Relaxed structures: R32 Ni3Se2(10-11) on P42/nmc ZrO2(001)

4 cells of Ni3Se2(10-11) on 5 of ZrO2(001), with [1-10-1] along [120]; the film is strained by −3.5% and −4.6% in the plane and +4.3% along its normal. The learned potential PET-MAD placed the film on the substrate, for up to three pairs of terminations. DFT then relaxed up to 6 Å on each side of the interface, with the rest of the substrate held and the rest of the film rigid, and the same atoms of each slab alone.

The interface (36 Ni, 70 O, 24 Se and 35 Zr atoms), relaxed in r2SCAN+rVV10:
165
Lattice="3.5958 7.1917 0 -7.1917 3.5958 0 0 0 44.8" pbc="T T F"
O -5.412 3.603 7.047
O -1.817 3.603 7.047
O 1.779 3.603 7.047
O -1.817 7.199 7.047
O 1.779 7.199 7.047
Zr -1.815 1.804 7.994
Zr -5.41 5.4 7.994
Zr -1.815 5.4 7.994
Zr 1.781 5.4 7.994
Zr -1.815 8.995 7.994
O -3.612 1.808 8.932
O -0.016 1.808 8.932
O -3.612 5.404 8.932
O -0.016 5.404 8.932
O -3.612 9 8.932
O -5.41 3.605 9.664
O -1.815 3.605 9.664
O 1.781 3.605 9.664
O -1.815 7.201 9.664
O 1.781 7.201 9.664
Zr -3.615 3.597 10.634
Zr -0.019 3.597 10.634
Zr -3.615 7.193 10.634
Zr -0.019 7.193 10.634
Zr 3.577 7.193 10.634
O -0.006 1.799 11.639
O -3.602 5.395 11.639
O -0.006 5.395 11.639
O -3.602 8.991 11.639
O -0.006 8.991 11.639
O -5.395 3.596 12.244
O -1.799 3.596 12.244
O 1.796 3.596 12.244
O -1.8 7.192 12.244
O 1.796 7.192 12.244
Zr -1.798 1.798 13.253
Zr -5.394 5.394 13.253
Zr -1.798 5.394 13.253
Zr 1.798 5.394 13.253
Zr -1.798 8.99 13.253
O -3.596 1.798 14.294
O 0 1.798 14.294
O -3.596 5.394 14.294
O 0 5.394 14.294
O -3.596 8.99 14.294
O -5.394 3.596 14.813
O -1.798 3.596 14.813
O 1.798 3.596 14.813
O -1.798 7.192 14.813
O 1.798 7.192 14.813
Zr 0 0 15.854
Zr -3.596 3.596 15.854
Zr 0 3.596 15.854
Zr -3.596 7.192 15.854
Zr 0 7.192 15.854
O -3.596 1.798 16.895
O 0 1.798 16.895
O -3.596 5.394 16.895
O 0 5.394 16.895
O -3.596 8.99 16.895
O -5.394 3.596 17.413
O -1.798 3.596 17.413
O 1.798 3.596 17.413
O -1.798 7.192 17.413
O 1.798 7.192 17.413
Zr -1.798 1.798 18.455
Zr -5.394 5.394 18.455
Zr -1.798 5.394 18.455
Zr 1.798 5.394 18.455
Zr -1.798 8.99 18.455
O -0.001 1.804 19.476
O -3.595 5.38 19.48
O 0.001 5.373 19.454
O -3.596 9.012 19.489
O -0.009 8.984 19.478
O 1.799 3.61 20.035
O -1.817 7.2 20.048
O 1.776 7.184 20.019
O -5.408 3.601 20.094
O -1.823 3.571 20.087
Zr 0.014 3.629 21.034
Zr -0.012 7.18 21.049
Zr -3.61 3.612 21.1
Zr -3.596 7.213 21.076
Zr 3.559 7.168 21.063
O -0.353 5.39 21.942
O -0.103 1.812 22.062
O -3.748 5.427 22.06
O -3.69 8.995 22.074
O -0.105 8.967 22.073
O 1.77 7.146 22.623
O 1.652 3.679 22.701
O -5.499 3.586 22.846
O -2.005 7.228 22.785
O -2.084 3.595 22.868
Zr -1.814 1.749 23.627
Zr -5.558 5.463 23.64
Zr -1.929 5.44 23.711
Zr 1.922 5.431 23.735
Zr -1.696 8.965 23.781
O -0.08 5.627 24.406
O -0.105 2.254 24.645
O -3.873 5.371 24.649
O 0.127 8.403 24.602
O -3.487 9.014 24.723
Ni 0.809 6.812 25.703
Se 1.283 4.563 26.524
Se -4.302 2.933 26.601
Ni -0.405 2.914 26.578
Ni -4.175 5.223 26.606
Se -2.204 6.561 26.586
Ni -2.569 8.816 26.608
Se -0.98 0.628 26.693
Ni -2.536 1.913 27.732
Ni -6.131 3.83 27.697
Ni -0.512 5.49 27.66
Ni -4.163 7.374 27.741
Se -1.478 3.65 28.772
Ni 0.795 3.755 28.784
Se -5.074 5.499 28.842
Ni -2.766 5.572 28.751
Ni -1.118 9.198 28.793
Se 0.192 7.282 28.945
Ni 2.462 7.391 28.914
Se -3.374 9.146 28.938
Se -4.065 2.858 30.915
Se 1.326 4.653 30.926
Se -2.273 6.439 30.915
Se -0.462 1.08 30.963
Ni -0.547 3.358 30.979
Ni -4.13 5.135 30.99
Ni 1.226 6.952 31.028
Ni -2.347 8.742 31.006
Ni -2.307 1.968 32.081
Ni -5.903 3.766 32.081
Ni -0.509 5.564 32.081
Ni -4.105 7.362 32.081
Se -1.448 3.731 33.233
Ni 0.846 3.808 33.164
Se -5.043 5.529 33.233
Ni -2.75 5.606 33.164
Se 0.35 7.327 33.233
Ni 2.644 7.404 33.164
Se -3.246 9.125 33.233
Ni -0.952 9.202 33.164
Se -0.366 1.075 35.285
Se -3.961 2.873 35.285
Ni -0.523 3.373 35.333
Se 1.432 4.671 35.285
Ni -4.118 5.171 35.333
Se -2.163 6.469 35.285
Ni 1.275 6.969 35.333
Ni -2.321 8.767 35.333
Ni -2.192 1.966 36.477
Ni -5.787 3.764 36.477
Ni -0.394 5.561 36.477
Ni -3.99 7.359 36.477
Ni 0.939 3.644 37.325
Ni -2.657 5.442 37.325
Ni 2.737 7.24 37.325
Ni -0.859 9.038 37.325
Se -1.284 3.7 37.746
Se -4.88 5.497 37.746
Se 0.514 7.295 37.746
Se -3.082 9.093 37.746

The strained slab of R32 Ni3Se2(10-11) alone (36 Ni and 24 Se atoms), relaxed in r2SCAN+rVV10:
60
Lattice="3.5958 7.1917 0 -7.1917 3.5958 0 0 0 25.6" pbc="T T F"
Se -0.728 0.955 7.181
Se -4.324 2.753 7.181
Se 1.069 4.551 7.181
Se -2.526 6.349 7.181
Ni -0.7 3.193 7.533
Ni -4.296 4.991 7.533
Ni 1.097 6.789 7.533
Ni -2.498 8.587 7.533
Ni -2.548 1.906 8.417
Ni -6.144 3.704 8.417
Ni -0.75 5.502 8.417
Ni -4.346 7.3 8.417
Ni 0.651 3.812 9.529
Ni -2.945 5.61 9.529
Ni 2.449 7.408 9.529
Ni -1.147 9.206 9.529
Se -1.678 3.693 9.603
Se -5.274 5.491 9.603
Se 0.12 7.289 9.603
Se -3.476 9.087 9.603
Se -0.592 1.068 11.648
Se -4.188 2.866 11.648
Se 1.206 4.664 11.648
Se -2.39 6.462 11.648
Ni -0.67 3.359 11.712
Ni -4.266 5.157 11.712
Ni 1.128 6.954 11.712
Ni -2.468 8.752 11.712
Ni -2.43 1.975 12.801
Ni -6.026 3.773 12.801
Ni -0.632 5.571 12.801
Ni -4.228 7.369 12.801
Ni 0.723 3.815 13.883
Ni -2.873 5.613 13.883
Ni 2.521 7.411 13.883
Ni -1.075 9.209 13.883
Se -1.571 3.739 13.952
Se -5.167 5.536 13.952
Se 0.227 7.334 13.952
Se -3.369 9.132 13.952
Se -0.489 1.083 16.004
Se -4.085 2.88 16.004
Se 1.309 4.678 16.004
Se -2.287 6.476 16.004
Ni -0.646 3.381 16.053
Ni -4.242 5.178 16.053
Ni 1.152 6.976 16.053
Ni -2.444 8.774 16.053
Ni -2.315 1.973 17.197
Ni -5.911 3.771 17.197
Ni -0.517 5.569 17.197
Ni -4.113 7.366 17.197
Ni 0.816 3.651 18.044
Ni -2.78 5.449 18.044
Ni 2.614 7.247 18.044
Ni -0.982 9.045 18.044
Se -1.407 3.707 18.466
Se -5.003 5.505 18.466
Se 0.391 7.303 18.466
Se -3.205 9.1 18.466
